Relaxed surfaces of AlLiMg2Te4 (I-42m)

Miller indices refer to the conventional cell with roughly a = 6.3 Å, c = 12.6 Å. A slab's termination, or an adsorbate's site, needn't be the most stable one. Unless it was free, the lattice is the bulk crystal's, which may come from another functional.

A (102) slab (5 Al, 5 Li, 10 Mg and 20 Te atoms), relaxed in r2SCAN+rVV10:
40
Lattice="6.4223 0 0 0 17.8117 0 0 0 23.4174" pbc="T T F"
Te 1.505 4.58 6.925
Te 1.688 9.098 7.052
Te 1.413 17.805 7.142
Te 1.692 13.271 7.243
Li 2.896 2.326 7.433
Mg 2.872 6.697 7.753
Mg 2.89 15.685 7.875
Al 2.865 11.107 7.968
Te 4.978 2.155 9.318
Mg 0.215 4.437 9.298
Al 0.106 0.048 9.361
Li 0.166 8.849 9.413
Mg 0.071 13.358 9.542
Te 4.91 6.67 9.594
Te 4.876 11.079 9.55
Te 5.007 15.687 9.575
Mg 3.314 2.193 11.518
Te 1.617 17.767 11.547
Te 1.759 4.49 11.696
Al 3.365 6.59 11.709
Te 1.759 8.691 11.721
Li 3.258 15.496 11.709
Mg 3.314 10.987 11.899
Te 1.617 13.225 11.87
Te 4.91 6.51 13.824
Te 5.007 15.305 13.843
Te 4.876 2.101 13.867
Mg 0.071 17.634 13.875
Li 0.166 4.331 14.005
Mg 0.215 8.743 14.119
Te 4.978 11.025 14.1
Al 0.106 13.132 14.057
Al 2.865 2.073 15.45
Mg 2.89 15.307 15.542
Mg 2.872 6.483 15.664
Li 2.896 10.855 15.984
Te 1.692 17.721 16.175
Te 1.413 13.187 16.275
Te 1.688 4.083 16.365
Te 1.505 8.6 16.493

A (101) slab (6 Al, 6 Li, 12 Mg and 24 Te atoms), relaxed in r2SCAN+rVV10 with the first 26 atoms held:
48
Lattice="7.661 0 0 -2.2771 11.6618 0 0 0 31.4108" pbc="T T F"
Mg 1.139 3.011 11.433
Mg 3.831 8.842 11.433
Te -0.103 5.429 12.05
Te 2.589 11.26 12.05
Li 4.969 4.78 12.857
Li 0 10.611 12.857
Te 1.092 1.341 13.663
Te 3.784 7.172 13.663
Mg 6.108 0.717 14.281
Mg 1.139 6.548 14.281
Te 4.75 3.036 15.022
Te -0.219 8.867 15.022
Al 2.277 2.486 15.705
Al 4.969 8.317 15.705
Te 1.092 4.725 16.389
Te 3.784 10.556 16.389
Mg 6.108 4.254 17.13
Mg 1.139 10.085 17.13
Te 2.174 0.841 17.747
Te 4.866 6.672 17.747
Li 7.246 0.192 18.554
Li 2.277 6.022 18.554
Te 6.061 2.583 19.36
Te 1.092 8.414 19.36
Mg 3.416 1.96 19.978
Mg 6.108 7.791 19.978
Li 2.422 9.538 7.689
Te 3.863 0.362 7.824
Te -1.032 6.088 7.756
Mg 4.382 5.45 9.033
Te -0.166 1.901 9.227
Mg -0.704 11.468 9.18
Te 2.531 7.498 9.363
Al -0.024 6.972 9.913
Al 5.091 1.204 9.968
Te 3.826 3.408 10.749
Te -1.153 9.258 10.726
Te 1.957 4.264 20.645
Te 4.706 10.093 20.706
Al 2.184 9.643 21.437
Al -0.488 3.624 21.505
Te 5.966 5.943 22.062
Te 3.387 0.238 22.177
Mg 0.643 0.251 22.298
Mg 3.229 5.972 22.314
Te 7.132 2.259 23.625
Te 2.324 8.165 23.608
Li -0.15 7.285 23.738

A (001) slab (3 Al, 3 Li, 6 Mg and 12 Te atoms), relaxed in r2SCAN+rVV10:
24
Lattice="6.4223 0 0 0 6.4223 0 0 0 32.8298" pbc="T T F"
Te 4.748 1.359 8.717
Te 1.674 5.064 8.717
Mg 0 3.211 9.602
Al 0 0 10.122
Li 3.211 3.211 10.151
Te 1.478 1.59 11.733
Te 4.944 4.832 11.733
Mg 3.211 0 13.258
Mg 0 3.211 13.437
Te 4.726 1.639 14.955
Te 1.697 4.784 14.955
Li 0 0 16.415
Al 3.211 3.211 16.415
Te 1.697 1.639 17.875
Te 4.726 4.784 17.875
Mg 0 3.211 19.393
Mg 3.211 0 19.572
Te 4.944 1.59 21.097
Te 1.478 4.832 21.097
Al 0 0 22.708
Li 3.211 3.211 22.678
Mg 0 3.211 23.228
Te 1.674 1.359 24.113
Te 4.748 5.064 24.113

A (102) slab (8 Al, 8 Li, 16 Mg and 32 Te atoms), relaxed in r2SCAN+rVV10 with the first 18 atoms held:
64
Lattice="6.4223 0 0 0 17.8117 0 0 0 30.0915" pbc="T T F"
Te 1.536 13.269 11.808
Te 4.747 6.502 13.834
Li 0 4.274 13.933
Mg 0 8.727 13.933
Te 4.886 11.053 13.937
Al 0 13.18 13.933
Te 4.886 15.307 13.93
Mg 0 17.633 13.933
Te 4.747 2.047 14.033
Te 1.536 13.092 16.059
Al 3.211 1.959 16.158
Te 1.675 4.086 16.155
Mg 3.211 6.412 16.158
Li 3.211 10.865 16.158
Mg 3.211 15.318 16.158
Te 1.675 17.643 16.161
Te 1.536 8.637 16.257
Te 4.747 1.87 18.283
Te 1.372 4.583 6.943
Te 1.575 9.105 7.014
Te 1.273 0.024 7.194
Te 1.578 13.317 7.207
Li 2.769 2.342 7.536
Mg 2.744 6.701 7.764
Al 2.737 11.137 7.9
Mg 2.761 15.726 7.932
Mg 0.078 4.425 9.314
Al 6.404 0.073 9.424
Te 4.83 2.164 9.445
Li 0.032 8.855 9.353
Te 4.767 11.099 9.461
Mg 6.369 13.394 9.499
Te 4.781 6.677 9.615
Te 4.877 15.708 9.636
Te 1.503 17.766 11.589
Mg 3.203 2.178 11.7
Te 1.632 4.481 11.698
Al 3.212 6.572 11.712
Te 1.646 8.705 11.669
Mg 3.18 11.014 11.78
Li 3.155 15.544 11.804
Mg 6.392 4.125 18.311
Li 6.366 17.407 18.288
Te 4.858 6.434 18.423
Al 0.001 8.567 18.379
Te 4.843 10.658 18.393
Mg 6.414 12.961 18.391
Te 4.714 15.185 18.502
Te 1.57 8.462 20.477
Te 1.666 17.243 20.455
Mg 3.158 1.745 20.593
Te 1.555 4.04 20.631
Te 1.619 12.975 20.647
Li 3.243 6.284 20.739
Al 3.193 15.066 20.668
Mg 3.289 10.714 20.778
Al 5.948 4.002 22.192
Mg 5.972 17.225 22.159
Mg 5.955 8.438 22.327
Li 5.981 12.797 22.555
Te 4.789 1.822 22.885
Te 4.484 15.115 22.897
Te 4.786 6.035 23.077
Te 4.583 10.556 23.148
